Relaxed point defects in ZnGeN2 (Pna21)

Each is one defect in a periodic cell, named by the atoms that it adds and removes. Nearby atoms may have rearranged, and its site needn't be the most stable one. Unless it was free, the lattice is the bulk crystal's, which may come from another functional.

One N vacancy (Ge16N31Zn16, charge -3), relaxed in r2SCAN+rVV10:
63
Lattice="-5.4332 -6.409 5.1765 5.4332 -6.409 5.1765 -5.4332 6.409 5.1765" pbc="T T T"
N 0.511 -2.37 2.034
Ge -0.343 -0.642 2.516
N -3.115 -2.509 4.462
N -0.413 -0.79 4.521
N -3.238 -5.523 4.588
N 2.194 -5.521 4.619
N -0.523 -4.113 4.614
N -3.256 0.896 4.608
Ge 0.426 -5.606 5.19
Ge -2.309 -4.029 5.181
Ge 3.174 -4.01 5.165
Zn -5.01 -2.436 5.174
Zn 0.451 -2.426 5.172
Zn -2.276 -0.818 5.168
Ge -5.023 0.817 5.185
Ge -2.289 2.395 5.183
Zn -4.986 4.057 5.194
Ge -5.052 -5.548 5.41
N -2.257 -3.866 7.04
N -5.084 0.749 7.05
N -2.372 2.499 7.043
N 0.366 -5.694 7.055
N 3.218 -3.96 7.05
N 0.457 -8.713 7.187
N 3.184 -7.329 7.21
N -2.281 -7.224 7.229
N 0.602 -2.361 7.185
N -4.887 -2.237 7.183
N -2.198 -0.867 7.195
Zn 2.301 -5.631 7.75
Zn -5.587 -4.163 7.708
Ge -0.392 -0.832 7.744
Ge -3.175 -8.798 7.772
Ge 2.249 -8.799 7.775
Ge -0.48 -7.194 7.764
Zn -3.452 -5.449 7.767
Zn -0.423 -3.989 7.784
Ge -3.125 -2.389 7.756
Ge -5.844 -0.782 7.778
Zn -3.171 0.804 7.769
Zn -5.92 2.436 7.78
N -3.086 -8.899 9.642
N -0.365 -7.115 9.629
N -8.498 -2.493 9.634
N -3.085 -2.49 9.629
N -5.802 -0.716 9.648
N -0.349 -0.719 9.575
N -0.549 -10.462 9.681
N -3.204 -5.546 9.849
N -5.959 -4.107 9.797
N -0.526 -4.08 9.802
Ge -5.022 -5.658 10.307
Zn -4.981 -2.426 10.339
Zn -2.258 -7.22 10.36
Ge -2.306 -4.01 10.371
Zn -7.731 -0.771 10.363
Zn -2.188 -0.803 10.372
N -5.059 -5.71 12.184
N -2.384 -3.915 12.235
N -2.175 -7.312 12.385
Ge -3.064 -8.857 12.945
Zn -3.202 -5.62 12.95
Zn -5.898 -4.041 12.896

One N vacancy (Ge16N31Zn16, charge -1), loosely relaxed in r2SCAN+rVV10:
63
Lattice="-5.4332 -6.409 5.1765 5.4332 -6.409 5.1765 -5.4332 6.409 5.1765" pbc="T T T"
N 0.521 -2.363 2.038
N -2.064 -0.851 2.067
Ge -0.218 -0.712 2.722
N -3.091 -2.489 4.466
N -3.258 -5.507 4.597
N 2.193 -5.522 4.608
N -0.534 -4.111 4.63
N -0.417 -0.792 4.618
N -3.252 0.881 4.596
Ge 3.137 -3.986 5.128
Zn -4.997 -2.386 5.148
Ge -2.284 2.384 5.136
Ge 0.422 -5.617 5.176
Ge -2.315 -4.025 5.186
Zn 0.442 -2.447 5.228
Zn -2.296 -0.807 5.218
Ge -5.02 0.821 5.175
Zn -4.987 4.057 5.196
Ge -5.064 -5.408 5.289
N 0.373 -5.682 7.044
N 3.116 -3.934 7.01
N -5.07 0.701 7.041
N -2.34 2.471 6.998
N -2.414 -3.987 7.069
N 0.577 -8.663 7.164
N -2.214 -7.305 7.187
N -4.907 -2.331 7.192
N -2.19 -0.904 7.243
N 0.519 -2.33 7.25
Zn -5.813 -4.128 7.615
Ge -3.144 -8.84 7.746
Zn 2.293 -5.635 7.74
Ge 2.365 -8.757 7.773
Ge -0.428 -7.201 7.752
Zn -3.332 -5.698 7.779
Zn -0.486 -4.014 7.774
Ge -3.136 -2.417 7.785
Ge -5.86 -0.821 7.762
Ge -0.406 -0.782 7.821
Zn -3.167 0.793 7.76
Zn -5.895 2.402 7.776
N -0.582 -10.379 9.621
N -3.127 -8.886 9.62
N -0.382 -7.097 9.618
N -8.507 -2.497 9.624
N -5.809 -0.727 9.628
N -5.941 -4.142 9.708
N -3.072 -2.477 9.65
N -0.332 -0.636 9.676
N -3.248 -5.523 9.809
N -0.527 -4.072 9.799
Zn -2.27 -7.216 10.343
Zn -4.981 -2.43 10.323
Zn -7.73 -0.777 10.329
Ge -5.026 -5.654 10.379
Ge -2.303 -4.007 10.369
Zn -2.204 -0.78 10.394
N -5.064 -5.681 12.234
N -2.352 -3.912 12.232
N -2.2 -7.307 12.37
Ge -3.125 -8.831 12.94
Zn -5.863 -3.955 12.851
Zn -3.185 -5.601 12.955

One N vacancy (Ge16N31Zn16, charge +2, atomic moments summing to 0.6 μB), relaxed in r2SCAN+rVV10:
63
Lattice="-5.4332 -6.409 5.1765 5.4332 -6.409 5.1765 -5.4332 6.409 5.1765" pbc="T T T"
N 0.529 -2.329 2.02
Ge -0.413 -0.828 2.598
N -3.071 -2.476 4.462
N -0.365 -0.713 4.459
N -3.233 -5.519 4.606
N 2.201 -5.509 4.621
N -0.523 -4.091 4.615
N -3.231 0.903 4.611
Zn -4.988 -2.426 4.918
Ge -5 -5.618 5.181
Ge 0.437 -5.583 5.19
Ge -2.294 -4.008 5.167
Ge 3.132 -3.993 5.179
Zn 0.461 -2.397 5.175
Zn -2.253 -0.779 5.168
Ge -5.001 0.817 5.166
Ge -2.3 2.415 5.194
Zn -4.979 4.005 5.178
N -5.05 -5.708 7.047
N -2.39 -3.906 7.04
N 3.084 -3.899 7.047
N -5.046 0.713 7.041
N 0.354 -5.673 7.05
N -2.336 2.499 7.053
N 0.524 -8.719 7.222
N -2.198 -7.288 7.203
N 3.245 -7.285 7.203
N 0.512 -2.315 7.198
N -2.202 -0.855 7.193
Ge -3.132 -8.804 7.774
Ge 2.31 -8.797 7.757
Ge -0.431 -7.199 7.759
Zn -3.168 -5.615 7.777
Zn 2.244 -5.614 7.768
Zn -6.033 -4.222 7.841
Zn -0.453 -3.991 7.776
Ge -3.069 -2.372 7.803
Ge -0.413 -0.802 7.777
Ge -5.896 -0.718 7.811
Zn -3.158 0.828 7.779
Zn -5.889 2.424 7.774
N -3.078 -8.887 9.637
N -0.368 -7.115 9.641
N -8.515 -2.479 9.643
N -3.082 -2.475 9.648
N -0.37 -0.716 9.636
N -5.8 -0.71 9.651
N -0.516 -10.506 9.821
N -3.235 -5.519 9.792
N -5.945 -4.082 9.794
N -0.525 -4.088 9.789
Zn -2.266 -7.201 10.345
Ge -5.001 -5.613 10.361
Ge -2.293 -4.02 10.362
Zn -4.98 -2.404 10.374
Zn -7.711 -0.798 10.367
Zn -2.255 -0.774 10.364
N -5.062 -5.697 12.225
N -2.343 -3.919 12.224
N -2.19 -7.312 12.37
Zn -3.18 -5.59 12.944
Zn -5.889 -4.012 12.936
Ge -3.156 -8.808 12.965

One N vacancy (Ge16N31Zn16, charge -2, atomic moments summing to 0.6 μB), relaxed in r2SCAN+rVV10:
63
Lattice="-5.4332 -6.409 5.1765 5.4332 -6.409 5.1765 -5.4332 6.409 5.1765" pbc="T T T"
N 0.525 -2.407 2.035
N -2.115 -0.872 2.052
Ge -0.223 -0.702 2.612
N -3.101 -2.497 4.464
N -3.271 -5.513 4.612
N 2.191 -5.518 4.614
N -0.537 -4.113 4.626
N -0.414 -0.784 4.555
N -3.254 0.889 4.601
Ge 3.156 -3.993 5.147
Ge 0.422 -5.61 5.186
Ge -2.321 -4.029 5.188
Zn -5.004 -2.411 5.159
Zn 0.441 -2.434 5.197
Zn -2.283 -0.811 5.188
Ge -5.021 0.82 5.178
Ge -2.287 2.391 5.159
Zn -4.989 4.052 5.195
Ge -5.088 -5.485 5.35
N 3.171 -3.939 7.03
N -5.075 0.72 7.044
N -2.344 2.48 7.02
N 0.378 -5.685 7.052
N -2.352 -3.941 7.061
N 0.537 -8.673 7.175
N -2.244 -7.267 7.209
N -4.897 -2.277 7.187
N 0.553 -2.345 7.214
N -2.196 -0.89 7.214
Zn 2.309 -5.629 7.745
Zn -5.7 -4.132 7.653
Ge -3.15 -8.827 7.758
Ge 2.329 -8.762 7.774
Ge -0.449 -7.193 7.758
Zn -3.42 -5.599 7.779
Zn -0.465 -4.003 7.774
Ge -3.133 -2.405 7.772
Ge -5.857 -0.8 7.771
Ge -0.404 -0.807 7.78
Zn -3.167 0.797 7.763
Zn -5.911 2.401 7.783
N -0.568 -10.417 9.641
N -3.11 -8.891 9.632
N -0.374 -7.106 9.624
N -8.507 -2.495 9.627
N -3.08 -2.48 9.642
N -5.812 -0.718 9.639
N -0.345 -0.684 9.622
N -3.228 -5.532 9.831
N -5.951 -4.121 9.754
N -0.53 -4.077 9.797
Ge -5.026 -5.653 10.345
Zn -4.983 -2.425 10.332
Zn -7.738 -0.774 10.347
Zn -2.265 -7.215 10.351
Ge -2.306 -4.007 10.372
Zn -2.199 -0.789 10.384
N -5.064 -5.696 12.209
N -2.369 -3.911 12.237
N -2.194 -7.302 12.38
Ge -3.099 -8.841 12.941
Zn -5.867 -3.987 12.868
Zn -3.202 -5.606 12.964

One Zn vacancy (Ge16N32Zn15, charge -1, atomic moments summing to 0.7 μB), loosely relaxed in r2SCAN+rVV10:
63
Lattice="-5.4332 -6.409 5.1765 5.4332 -6.409 5.1765 -5.4332 6.409 5.1765" pbc="T T T"
N 0.517 -2.318 2.032
Ge -0.434 -0.805 2.602
N -2.988 -2.471 4.431
N -0.371 -0.711 4.466
N -3.231 -5.519 4.616
N 2.194 -5.523 4.614
N -0.52 -4.103 4.626
N -3.229 0.895 4.612
Ge -4.995 -5.603 5.192
Ge 0.417 -5.61 5.184
Ge -2.315 -3.98 5.178
Ge 3.138 -4.001 5.184
Zn 0.442 -2.41 5.174
Zn -2.303 -0.814 5.188
Ge -4.997 0.792 5.189
Ge -2.281 2.401 5.182
Zn -4.964 4.002 5.186
N 0.372 -5.696 7.048
N -2.345 -3.92 7.049
N 3.082 -3.923 7.047
N -2.346 2.492 7.048
N -5.066 -5.701 7.053
N -5.068 0.721 7.051
N 0.528 -8.722 7.19
N -2.194 -7.303 7.197
N 3.234 -7.296 7.191
N -4.917 -2.328 7.247
N 0.526 -2.315 7.202
N -2.194 -0.885 7.211
Zn -5.865 -3.975 7.725
Ge -3.172 -2.4 7.746
Ge -5.831 -0.836 7.745
Ge -3.139 -8.808 7.771
Ge 2.297 -8.815 7.797
Ge -0.416 -7.219 7.785
Zn -3.166 -5.608 7.764
Zn 2.263 -5.613 7.764
Zn -0.458 -4.007 7.763
Ge -0.424 -0.803 7.767
Zn -3.174 0.801 7.767
Zn -5.903 2.399 7.78
N -3.092 -8.896 9.636
N -0.441 -7.029 9.608
N -8.509 -2.49 9.636
N -3.06 -2.489 9.629
N -5.802 -0.71 9.631
N -0.352 -0.729 9.638
N -0.581 -10.619 9.721
N -3.238 -5.519 9.79
N -5.948 -4.091 9.788
N -0.506 -4.083 9.791
Zn -4.961 -2.396 10.333
Zn -7.682 -0.793 10.35
Zn -2.257 -0.802 10.348
Zn -2.239 -7.223 10.365
Ge -5.011 -5.601 10.357
Ge -2.287 -4.005 10.355
N -5.066 -5.689 12.225
N -2.354 -3.924 12.214
N -2.195 -7.294 12.387
Ge -3.131 -8.807 12.944
Zn -3.167 -5.608 12.942
Zn -5.866 -3.975 12.955

One Ge vacancy (Ge15N32Zn16, charge -4), relaxed in r2SCAN+rVV10:
63
Lattice="-5.4332 -6.409 5.1765 5.4332 -6.409 5.1765 -5.4332 6.409 5.1765" pbc="T T T"
N 0.511 -2.324 2.03
Ge -0.392 -0.74 2.571
N -3.072 -2.495 4.454
N -0.409 -0.74 4.48
N -3.102 -5.55 4.565
N 2.179 -5.5 4.621
N -0.486 -4.06 4.631
N -3.244 0.892 4.607
Ge 3.19 -3.985 5.149
Ge 0.413 -5.593 5.175
Ge -2.323 -4.078 5.15
Zn -4.982 -2.502 5.178
Zn 0.432 -2.388 5.191
Zn -2.272 -0.818 5.177
Ge -5.014 0.805 5.182
Ge -2.29 2.402 5.182
Zn -4.971 4.089 5.178
N 0.354 -5.701 7.049
N -2.323 -3.9 7.04
N 3.058 -3.921 7.037
N -5.08 0.72 7.05
N -2.38 2.478 7.038
N 0.535 -8.733 7.186
N -2.175 -7.331 7.214
N 3.23 -7.296 7.213
N -5.043 -5.671 7.193
N -4.908 -2.302 7.207
N 0.535 -2.317 7.182
N -2.222 -0.879 7.173
Zn -3.207 -5.612 7.682
Zn 2.27 -5.61 7.747
Zn -5.877 -4.043 7.677
Ge -3.156 -8.817 7.785
Ge 2.303 -8.81 7.771
Ge -0.412 -7.239 7.776
Zn -0.449 -3.98 7.769
Ge -3.133 -2.397 7.77
Ge -5.864 -0.808 7.777
Ge -0.432 -0.81 7.838
Zn -3.169 0.789 7.786
Zn -5.904 2.418 7.788
N -3.152 -8.87 9.641
N -0.343 -7.124 9.637
N -8.498 -2.497 9.628
N -3.109 -2.502 9.635
N -0.444 -0.843 9.601
N -5.77 -0.73 9.635
N -0.584 -10.377 9.734
N -3.214 -5.529 9.796
N -5.963 -4.088 9.793
N -0.513 -4.102 9.795
Zn -2.253 -7.223 10.339
Ge -5.015 -5.624 10.317
Ge -2.293 -4.005 10.348
Zn -4.979 -2.42 10.35
Zn -7.765 -0.757 10.364
Zn -2.184 -0.739 10.354
N -5.082 -5.714 12.183
N -2.348 -3.914 12.208
N -2.19 -7.309 12.359
Ge -3.142 -8.81 12.938
Zn -3.236 -5.601 13.016
Zn -5.876 -4.067 13.014

One Ge vacancy (Ge15N32Zn16, charge -3, atomic moments summing to 0.8 μB), loosely relaxed in r2SCAN+rVV10:
63
Lattice="-5.4332 -6.409 5.1765 5.4332 -6.409 5.1765 -5.4332 6.409 5.1765" pbc="T T T"
N 0.514 -2.321 2.032
Ge -0.387 -0.733 2.566
N -3.082 -5.547 4.549
N -3.08 -2.49 4.455
N -0.396 -0.746 4.477
N 2.177 -5.516 4.618
N -0.499 -4.072 4.625
N -3.245 0.89 4.612
Ge 0.411 -5.599 5.182
Ge -2.32 -4.046 5.168
Ge 3.172 -4.015 5.169
Zn -4.978 -2.479 5.186
Zn 0.441 -2.397 5.186
Zn -2.265 -0.812 5.173
Ge -5.015 0.806 5.186
Ge -2.29 2.4 5.183
Zn -4.975 4.087 5.181
N -2.33 -3.9 7.046
N 3.063 -3.924 7.044
N -2.37 2.478 7.044
N 0.354 -5.699 7.053
N -5.081 0.719 7.053
N 0.53 -8.732 7.192
N -2.18 -7.325 7.218
N 3.235 -7.296 7.214
N -5.043 -5.666 7.16
N -4.912 -2.301 7.209
N 0.533 -2.318 7.182
N -2.219 -0.881 7.175
Zn -3.213 -5.611 7.693
Zn -5.871 -4.044 7.689
Ge -3.153 -8.818 7.78
Ge 2.303 -8.806 7.768
Ge -0.416 -7.234 7.778
Zn 2.269 -5.615 7.757
Zn -0.451 -3.984 7.771
Ge -3.136 -2.395 7.773
Ge -5.866 -0.807 7.779
Ge -0.433 -0.81 7.818
Zn -3.173 0.788 7.778
Zn -5.901 2.42 7.779
N -3.12 -8.895 9.644
N -0.35 -7.128 9.643
N -8.505 -2.499 9.632
N -3.105 -2.496 9.638
N -0.442 -0.827 9.596
N -5.792 -0.726 9.642
N -0.582 -10.365 9.712
N -3.214 -5.529 9.797
N -5.962 -4.088 9.796
N -0.512 -4.095 9.797
Zn -2.258 -7.22 10.346
Ge -5.014 -5.624 10.311
Ge -2.294 -4.006 10.35
Zn -4.982 -2.417 10.351
Zn -7.76 -0.775 10.372
Zn -2.191 -0.753 10.359
N -5.078 -5.715 12.182
N -2.351 -3.915 12.213
N -2.196 -7.306 12.368
Ge -3.144 -8.813 12.943
Zn -3.232 -5.603 12.987
Zn -5.872 -4.062 12.977

One interstitial N atom (Ge16N33Zn16, charge +1), loosely relaxed in r2SCAN+rVV10:
65
Lattice="-5.4332 -6.409 5.1765 5.4332 -6.409 5.1765 -5.4332 6.409 5.1765" pbc="T T T"
N 0.532 -2.414 1.993
Ge -0.537 -1.064 2.625
N -0.4 -0.773 4.436
N -3.096 -2.505 4.455
N -3.245 -5.53 4.599
N 2.194 -5.529 4.615
N -0.522 -4.105 4.608
N -3.244 0.886 4.601
Ge -5.035 -5.612 5.015
Zn -4.991 3.997 5.141
Ge 0.424 -5.606 5.189
Ge -2.292 -4.016 5.163
Ge 3.131 -4.018 5.175
Zn -4.978 -2.401 5.173
Zn 0.458 -2.43 5.181
Zn -2.298 -0.803 5.179
Ge -5.015 0.806 5.165
Ge -2.336 2.398 5.203
N -5.208 -5.965 6.927
N -2.296 -3.891 7.023
N 3.089 -3.92 7.047
N -5.061 0.737 7.027
N 0.369 -5.709 7.05
N -2.364 2.483 7.058
N 0.491 -8.752 7.193
N -2.2 -7.3 7.198
N 3.175 -7.349 7.173
N 0.53 -2.323 7.179
N -4.89 -2.218 7.17
N -2.211 -0.893 7.183
Ge -0.429 -0.804 7.689
Ge -3.139 -8.82 7.78
Ge 2.241 -8.85 7.773
Ge -0.411 -7.236 7.767
Zn 2.272 -5.621 7.764
N -4.802 -5.171 7.826
Zn -0.401 -3.991 7.761
Ge -3.136 -2.402 7.762
Ge -5.851 -0.745 7.773
Zn -3.177 0.79 7.764
Zn -5.897 2.353 7.778
Zn -2.807 -5.563 7.907
Zn -6.007 -3.64 7.885
N -3.085 -8.904 9.639
N -0.362 -7.128 9.624
N -8.531 -2.489 9.636
N -3.101 -2.518 9.623
N -5.803 -0.705 9.637
N -0.391 -0.735 9.563
N -0.53 -10.488 9.77
N -0.522 -4.094 9.773
N -5.996 -4.047 9.832
N -3.162 -5.552 9.863
Ge -5.009 -5.609 10.192
Zn -7.697 -0.806 10.346
Zn -2.281 -0.82 10.317
Zn -2.23 -7.252 10.389
Ge -2.275 -3.997 10.383
Zn -4.976 -2.384 10.362
N -5.075 -5.709 12.114
N -2.351 -3.926 12.239
N -2.187 -7.306 12.394
Ge -3.154 -8.801 12.949
Zn -3.2 -5.626 12.875
Zn -5.894 -4.042 12.875

One interstitial N atom (Ge16N33Zn16, charge +3), loosely relaxed in r2SCAN+rVV10:
65
Lattice="-5.4332 -6.409 5.1765 5.4332 -6.409 5.1765 -5.4332 6.409 5.1765" pbc="T T T"
N 0.527 -2.313 2.044
Ge -0.425 -0.837 2.631
N -3.088 -2.499 4.483
N -0.39 -0.714 4.479
N 2.219 -5.514 4.636
N -0.392 -4.034 4.619
N -3.256 0.882 4.62
N -2.634 -5.622 4.945
Ge 0.47 -5.6 5.23
Ge 3.078 -3.964 5.215
Zn -4.971 -2.415 5.235
Zn 0.555 -2.3 5.227
Zn -2.288 -0.736 5.2
Ge -5.01 0.798 5.222
Ge -2.316 2.362 5.207
Zn -4.968 3.985 5.22
Ge -5.448 -5.644 5.297
Ge -1.967 -3.595 5.37
N -5.071 -5.694 7.069
N 0.366 -5.69 7.077
N -2.312 -3.875 7.125
N 3.076 -3.92 7.071
N -5.059 0.722 7.08
N -2.352 2.49 7.065
N 0.532 -8.73 7.246
N 3.242 -7.306 7.23
N -4.918 -2.321 7.236
N 0.525 -2.311 7.233
N -2.212 -0.885 7.213
N -2.175 -7.304 7.256
Ge -3.146 -8.823 7.789
Ge 2.306 -8.822 7.782
Ge -0.387 -7.211 7.83
Zn -3.144 -5.611 7.764
Zn 2.269 -5.616 7.788
Zn -5.907 -3.975 7.807
Ge -3.167 -2.358 7.828
Ge -5.84 -0.795 7.776
Ge -0.445 -0.809 7.755
Zn -3.17 0.814 7.791
Zn -5.871 2.408 7.76
Zn -0.386 -4.012 7.851
N -8.988 0.785 9.432
N -3.072 -8.862 9.644
N -0.416 -0.777 9.637
N -5.737 -0.704 9.644
N -0.343 -7.138 9.681
N -8.525 -2.509 9.663
N -3.096 -2.484 9.673
N -0.568 -10.47 9.797
N -3.244 -5.508 9.804
N -5.977 -4.072 9.804
N -0.506 -4.096 9.83
Zn -2.228 -7.201 10.34
Ge -5.045 -5.586 10.329
Ge -2.274 -3.994 10.355
Zn -4.952 -2.444 10.404
Zn -2.342 -0.824 10.408
Zn -7.406 -1.182 10.513
N -5.118 -5.69 12.201
N -2.333 -3.926 12.235
N -2.18 -7.321 12.396
Zn -3.184 -5.662 12.521
Zn -5.9 -3.998 12.94
Ge -3.136 -8.816 12.979

One interstitial N atom (Ge16N33Zn16, charge -1), loosely relaxed in r2SCAN+rVV10:
65
Lattice="-5.4332 -6.409 5.1765 5.4332 -6.409 5.1765 -5.4332 6.409 5.1765" pbc="T T T"
N 0.521 -2.432 2.014
Ge -0.443 -1.027 2.771
N -3.223 -5.535 4.548
N -3.104 -2.517 4.471
N 2.203 -5.529 4.621
N -0.526 -4.133 4.639
N -0.463 -0.896 4.631
N -3.24 0.882 4.599
Ge -5.035 -5.493 5.037
Ge 0.438 -5.626 5.203
Ge -2.31 -4.038 5.184
Ge 3.145 -3.999 5.157
Zn -4.996 -2.428 5.178
Zn -2.34 -0.819 5.237
Ge -5.012 0.816 5.17
Ge -2.307 2.399 5.164
Zn -4.993 4.051 5.166
Zn 0.474 -2.495 5.255
N -5.396 -5.183 6.748
N 2.968 -3.869 7.014
N -5.068 0.73 7.034
N -2.371 2.469 7.018
N 0.389 -5.708 7.064
N -2.351 -3.936 7.051
N 0.562 -8.73 7.171
N -2.127 -7.361 7.175
N 3.273 -7.324 7.223
N 0.484 -2.315 7.239
N -4.897 -2.225 7.186
N -2.238 -0.892 7.235
Ge -0.44 -0.764 7.698
Ge -3.136 -8.828 7.757
Ge 2.304 -8.825 7.784
Ge -0.377 -7.246 7.769
N -4.834 -5.988 7.787
Zn 2.322 -5.613 7.75
Zn -0.452 -4.014 7.775
Zn -6.04 -3.741 7.771
Ge -3.147 -2.417 7.786
Ge -5.857 -0.762 7.779
Zn -3.182 0.799 7.773
Zn -5.891 2.352 7.799
Zn -2.945 -5.667 7.858
N -0.575 -10.415 9.609
N -3.108 -8.891 9.622
N -0.346 -7.125 9.629
N -8.53 -2.481 9.642
N -5.792 -0.722 9.642
N -0.349 -0.674 9.568
N -5.981 -4.069 9.749
N -3.067 -2.495 9.651
N -0.508 -4.074 9.792
N -3.139 -5.544 9.878
Ge -5.011 -5.661 10.098
Zn -4.965 -2.421 10.34
Zn -7.7 -0.793 10.343
Zn -2.233 -7.246 10.375
Ge -2.272 -4.007 10.391
Zn -2.2 -0.787 10.366
N -5.083 -5.697 12.071
N -2.328 -3.918 12.25
N -2.195 -7.296 12.392
Zn -5.886 -4.02 12.795
Zn -3.225 -5.609 12.858
Ge -3.188 -8.774 12.958

One interstitial N atom (Ge16N33Zn16, charge -3), relaxed in r2SCAN+rVV10:
65
Lattice="-5.4332 -6.409 5.1765 5.4332 -6.409 5.1765 -5.4332 6.409 5.1765" pbc="T T T"
N 0.507 -2.365 1.997
Ge -0.446 -0.823 2.475
N -3.22 -2.507 4.279
N -0.33 -0.703 4.301
N -3.176 -5.4 4.631
N -0.54 -4.087 4.587
N -3.248 0.911 4.575
N 2.105 -5.375 4.76
Zn -2.318 -0.786 4.95
Ge -4.954 -5.621 5.123
Zn -4.941 3.975 5.143
Ge 0.366 -5.563 5.218
Ge 3.133 -3.962 5.231
Zn -4.989 -2.436 5.153
Zn 0.368 -2.381 5.241
Ge -5.017 0.791 5.161
Ge -2.268 2.391 5.189
Ge -2.238 -3.758 5.321
N -1.682 -1.977 6.275
N -5.09 -5.708 6.986
N -5.108 0.738 7.018
N -2.362 2.502 7.046
N 0.444 -8.762 7.134
N 3.205 -7.33 7.089
N 0.335 -5.725 7.079
N 3.174 -3.911 7.099
N -2.216 -7.337 7.192
N -2.444 -4.13 7.17
N -4.852 -2.3 7.169
N -7.591 -0.891 7.239
N 0.63 -2.388 7.267
Ge 2.238 -8.855 7.642
Zn 2.269 -5.619 7.684
Ge -2.994 -2.323 7.684
Ge -0.597 -0.924 7.652
Ge -3.166 -8.815 7.784
Ge -0.453 -7.249 7.763
Zn -3.246 -5.724 7.8
Zn -5.785 -3.994 7.752
Zn -0.503 -4.007 7.756
Ge -5.803 -0.812 7.767
Zn -5.963 2.398 7.772
Zn -3.299 0.975 7.865
N -2.369 -0.609 8.162
N -3.095 -8.868 9.648
N -0.384 -7.139 9.629
N -3.125 -2.623 9.631
N -0.185 -0.764 9.604
N -5.782 -0.705 9.632
N -8.438 -2.478 9.685
N -0.55 -10.526 9.77
N -3.239 -5.617 9.813
N -5.946 -4.123 9.777
N -0.519 -4.117 9.788
Zn -2.232 -0.796 10.155
Ge -5.022 -5.657 10.323
Ge -2.315 -4.076 10.319
Zn -4.965 -2.415 10.292
Zn -7.704 -0.707 10.345
Zn -2.26 -7.236 10.405
N -5.122 -5.783 12.177
N -2.385 -3.985 12.18
Zn -5.905 -4.083 12.93
Ge -3.078 -8.818 13.004
Zn -3.224 -5.635 12.984

One interstitial N atom (Ge16N33Zn16, charge +2, atomic moments summing to 0.8 μB), loosely relaxed in r2SCAN+rVV10:
65
Lattice="-5.4332 -6.409 5.1765 5.4332 -6.409 5.1765 -5.4332 6.409 5.1765" pbc="T T T"
N 0.536 -2.355 2.005
Ge -0.544 -1.046 2.667
N -3.093 -2.507 4.459
N -0.382 -0.723 4.459
N -3.228 -5.536 4.596
N 2.194 -5.533 4.616
N -0.521 -4.101 4.606
N -3.255 0.883 4.603
Ge -5.025 -5.616 4.865
Ge 0.421 -5.609 5.186
Ge -2.286 -4.014 5.166
Ge 3.123 -4.024 5.179
Zn -4.977 -2.404 5.179
Zn 0.462 -2.431 5.176
Zn -2.315 -0.797 5.178
Ge -5.024 0.798 5.168
Ge -2.341 2.387 5.201
Zn -4.986 3.981 5.153
N -5.195 -5.927 6.831
N 0.366 -5.707 7.047
N -2.314 -3.909 7.034
N 3.08 -3.922 7.05
N -5.064 0.729 7.031
N -2.373 2.482 7.056
N 0.508 -8.75 7.19
N -2.182 -7.31 7.2
N 3.193 -7.331 7.188
N -4.907 -2.257 7.187
N 0.522 -2.329 7.172
N -2.224 -0.901 7.177
N -4.715 -5.077 7.537
Ge -0.453 -0.841 7.7
Ge -3.13 -8.816 7.786
Ge 2.255 -8.848 7.778
Ge -0.393 -7.237 7.77
Zn 2.253 -5.613 7.768
Zn -0.397 -3.998 7.765
Ge -3.143 -2.403 7.773
Ge -5.857 -0.754 7.776
Zn -3.182 0.789 7.769
Zn -5.887 2.365 7.772
Zn -2.755 -5.594 7.935
Zn -6.056 -3.643 7.929
N -3.085 -8.908 9.641
N -0.371 -7.136 9.629
N -8.527 -2.496 9.634
N -3.101 -2.511 9.631
N -0.402 -0.763 9.564
N -5.805 -0.711 9.637
N -0.536 -10.488 9.771
N -5.984 -4.088 9.838
N -0.533 -4.1 9.776
N -3.211 -5.543 9.854
Ge -5.011 -5.606 10.343
Zn -2.288 -0.814 10.333
Zn -2.238 -7.253 10.388
Ge -2.285 -3.995 10.381
Zn -4.977 -2.388 10.362
Zn -7.691 -0.817 10.351
N -5.077 -5.711 12.208
N -2.345 -3.926 12.236
N -2.19 -7.311 12.388
Ge -3.162 -8.801 12.947
Zn -3.159 -5.633 12.885
Zn -5.914 -4.004 12.885

One interstitial N atom (Ge16N33Zn16, charge -2, atomic moments summing to 0.8 μB), relaxed in r2SCAN+rVV10:
65
Lattice="-5.4332 -6.409 5.1765 5.4332 -6.409 5.1765 -5.4332 6.409 5.1765" pbc="T T T"
N 0.514 -2.361 1.994
Ge -0.434 -0.827 2.489
N -3.169 -2.536 4.331
N -0.327 -0.713 4.319
N -3.214 -5.49 4.598
N -0.56 -4.082 4.613
N -3.25 0.907 4.576
N 2.123 -5.411 4.733
Zn -2.304 -0.781 4.935
Ge -4.99 -5.636 5.132
Zn -4.942 3.961 5.142
Ge 0.374 -5.575 5.217
Ge 3.139 -3.974 5.219
Ge -2.315 -3.937 5.237
Zn -4.979 -2.434 5.161
Ge -5.021 0.794 5.156
Ge -2.269 2.387 5.185
Zn 0.369 -2.38 5.25
N -1.68 -1.772 6.414
N -5.081 -5.71 6.993
N -5.129 0.746 7.013
N -2.35 2.517 7.041
N 3.211 -7.333 7.115
N 0.34 -5.714 7.074
N -2.434 -4.087 7.102
N 3.17 -3.927 7.083
N 0.471 -8.752 7.152
N -2.206 -7.324 7.193
N -4.858 -2.303 7.174
N 0.632 -2.369 7.266
Ge 2.257 -8.859 7.674
Zn 2.267 -5.618 7.694
Zn -0.494 -3.989 7.736
Ge -3.026 -2.34 7.701
Ge -0.551 -0.879 7.697
Ge -3.159 -8.805 7.78
Ge -0.442 -7.241 7.765
Zn -3.224 -5.696 7.786
Zn -5.798 -4 7.755
Ge -5.808 -0.809 7.762
Zn -3.333 1.021 7.838
Zn -5.954 2.411 7.779
N -2.409 -0.573 8.123
N -3.104 -8.885 9.645
N -0.373 -7.147 9.629
N -3.108 -2.61 9.623
N -0.247 -0.776 9.626
N -5.781 -0.707 9.63
N -8.451 -2.493 9.669
N -0.54 -10.527 9.768
N -3.237 -5.605 9.801
N -5.942 -4.121 9.78
N -0.525 -4.119 9.769
Zn -2.255 -0.81 10.192
Ge -5.019 -5.655 10.328
Ge -2.306 -4.076 10.326
Zn -4.96 -2.418 10.305
Zn -7.694 -0.765 10.347
Zn -2.261 -7.243 10.386
N -5.109 -5.755 12.188
N -2.378 -3.982 12.188
N -2.155 -7.312 12.399
Zn -3.214 -5.655 12.943
Zn -5.897 -4.061 12.927
Ge -3.074 -8.829 12.987
